Relaxed structures: Fm-3m LaS(100) on P63/mmc CuAlO2(10-10)

4 cells of LaS(100) on 2 of CuAlO2(10-10), with [001] along [1-210]; the film is strained by −3.4% and −3.7% in the plane and +1.1% along its normal. The learned potential PET-MAD placed the film on the substrate, for up to three pairs of terminations. DFT then relaxed up to 6 Å on each side of the interface, with the rest of the substrate held and the rest of the film rigid, and the same atoms of each slab alone.

The interface (32 Al, 32 Cu, 16 La, 64 O and 16 S atoms), relaxed in r2SCAN+rVV10:
160
Lattice="5.667 0 0 0 11.297 0 0 0 44.8" pbc="T T F"
O 0 0.961 7.116
O 2.833 0.961 7.116
Cu 0 2.819 7.087
Cu 2.834 2.819 7.087
O 2.831 4.678 7.118
O 5.665 4.678 7.118
Al 1.416 0.203 7.935
Al 4.25 0.203 7.935
Al 1.415 5.437 7.934
Al 4.249 5.437 7.934
O 2.831 6.596 8.644
O 5.665 6.596 8.644
O 2.833 10.343 8.646
O 5.666 10.343 8.646
Cu 2.831 8.469 8.744
Cu 5.665 8.469 8.744
O 1.417 0.965 9.622
O 4.251 0.965 9.622
Cu 1.416 2.822 9.62
Cu 4.249 2.822 9.62
O 1.416 4.679 9.623
O 4.249 4.679 9.623
Al 2.833 5.67 10.38
Al 5.666 5.67 10.38
Al 0 11.273 10.381
Al 2.833 11.273 10.381
O 1.416 6.624 11.194
O 4.25 6.624 11.194
Cu 1.418 8.472 11.185
Cu 4.251 8.472 11.185
O 1.417 10.319 11.195
O 4.251 10.319 11.195
O 0 0.956 12.026
O 2.834 0.956 12.026
Cu 0.001 2.824 12.023
Cu 2.834 2.824 12.023
O 2.833 4.691 12.026
O 5.666 4.691 12.026
Al 1.417 0 12.843
Al 4.25 0 12.843
Al 1.417 5.649 12.843
Al 4.25 5.649 12.843
O 0 6.611 13.661
O 2.834 6.611 13.661
Cu 0 8.473 13.661
Cu 2.834 8.473 13.661
O 0 10.334 13.661
O 2.834 10.334 13.661
O 1.417 0.963 14.479
O 4.25 0.963 14.479
Cu 1.417 2.824 14.479
Cu 4.25 2.824 14.479
O 1.417 4.686 14.479
O 4.25 4.686 14.479
Al 0 0 15.297
Al 2.834 0 15.297
Al 0 5.649 15.297
Al 2.834 5.649 15.297
O 1.417 6.611 16.115
O 4.25 6.611 16.115
Cu 1.417 8.473 16.115
Cu 4.25 8.473 16.115
O 1.417 10.334 16.115
O 4.25 10.334 16.115
O 0 0.963 16.933
O 2.834 0.963 16.933
Cu 0 2.824 16.933
Cu 2.834 2.824 16.933
O 0 4.686 16.933
O 2.834 4.686 16.933
Al 1.417 0 17.751
Al 4.25 0 17.751
Al 1.417 5.649 17.751
Al 4.25 5.649 17.751
O 0 6.611 18.569
O 2.834 6.611 18.569
Cu 0 8.473 18.569
Cu 2.834 8.473 18.569
O 0 10.334 18.569
O 2.834 10.334 18.569
O 1.417 0.963 19.387
O 4.25 0.963 19.387
Cu 1.417 2.824 19.387
Cu 4.25 2.824 19.387
O 1.417 4.686 19.387
O 4.25 4.686 19.387
Al 0 0 20.205
Al 2.834 0 20.205
Al 0 5.649 20.205
Al 2.834 5.649 20.205
O 1.415 6.622 21.038
O 4.252 6.622 21.038
Cu 1.417 8.473 21.046
Cu 4.251 8.473 21.046
O 1.419 10.324 21.038
O 4.248 10.324 21.038
O 0 0.955 21.822
O 2.834 0.96 21.821
Cu 0 2.822 21.799
Cu 2.834 2.827 21.799
O 0 4.688 21.821
O 2.834 4.694 21.822
Al 1.414 5.653 22.657
Al 4.253 5.653 22.657
Al 1.42 11.292 22.657
Al 4.247 11.292 22.657
O 2.834 6.594 23.542
O 0 10.352 23.541
O 0 6.554 23.577
O 2.834 10.393 23.578
Cu 0 8.451 23.758
Cu 2.834 8.495 23.763
O 1.402 1.025 24.212
O 4.266 1.025 24.212
Cu 1.417 2.824 24.152
Cu 4.251 2.824 24.152
O 1.432 4.623 24.211
O 4.235 4.623 24.212
Al 0.001 0.022 25.129
Al 2.834 0.2 25.145
Al 0.001 5.448 25.145
Al 2.834 5.625 25.128
Cu 1.413 8.473 25.823
Cu 4.254 8.472 25.823
O 1.424 5.723 26.319
O 4.245 5.723 26.319
O 1.411 11.22 26.319
O 4.257 11.221 26.319
La 0.001 7.001 28.052
La 2.835 9.941 28.051
La 0.001 1.2 28.183
La 2.835 4.447 28.182
S 2.835 1.561 28.716
S 0.001 4.085 28.716
S 2.835 7.176 28.866
S 0.001 9.767 28.866
S 0.001 1.391 31.401
S 2.835 4.255 31.401
S 0.001 7.036 31.482
S 2.835 9.907 31.482
La 2.835 1.432 31.632
La 0.001 4.213 31.632
La 2.835 7.079 31.682
La 0.002 9.864 31.682
La 0.002 1.411 34.55
S 2.833 1.411 34.544
S 0 4.236 34.544
La 2.835 4.235 34.55
La 0.002 7.059 34.55
S 2.833 7.06 34.544
S 0 9.884 34.544
La 2.835 9.884 34.55
La 2.833 1.413 37.384
La -0.001 4.237 37.384
La 2.833 7.061 37.384
La -0.001 9.885 37.384
S 0 1.413 37.66
S 2.833 4.237 37.66
S 0 7.061 37.66
S 2.833 9.886 37.66

The strained slab of Fm-3m LaS(100) alone (16 La and 16 S atoms), relaxed in r2SCAN+rVV10:
32
Lattice="5.667 0 0 0 11.297 0 0 0 22.4" pbc="T T F"
S 2.838 1.407 6.634
S 0.004 4.231 6.633
S 2.838 7.055 6.634
S 0.004 9.88 6.634
La 0.004 1.407 6.911
La 2.838 4.231 6.91
La 0.004 7.055 6.911
La 2.838 9.88 6.91
La 2.838 1.405 9.697
La 0.005 4.229 9.697
La 2.838 7.054 9.697
La 0.005 9.878 9.697
S 0.005 1.405 9.752
S 2.839 4.229 9.752
S 0.005 7.053 9.752
S 2.839 9.878 9.752
La 0.007 1.403 12.671
S 2.839 1.403 12.665
S 0.006 4.228 12.665
La 2.841 4.227 12.671
La 0.007 7.051 12.671
S 2.839 7.052 12.665
S 0.006 9.876 12.665
La 2.841 9.875 12.671
La 2.839 1.405 15.505
La 0.005 4.229 15.505
La 2.839 7.053 15.505
La 0.005 9.877 15.505
S 0.006 1.405 15.781
S 2.839 4.229 15.781
S 0.006 7.053 15.781
S 2.839 9.878 15.781
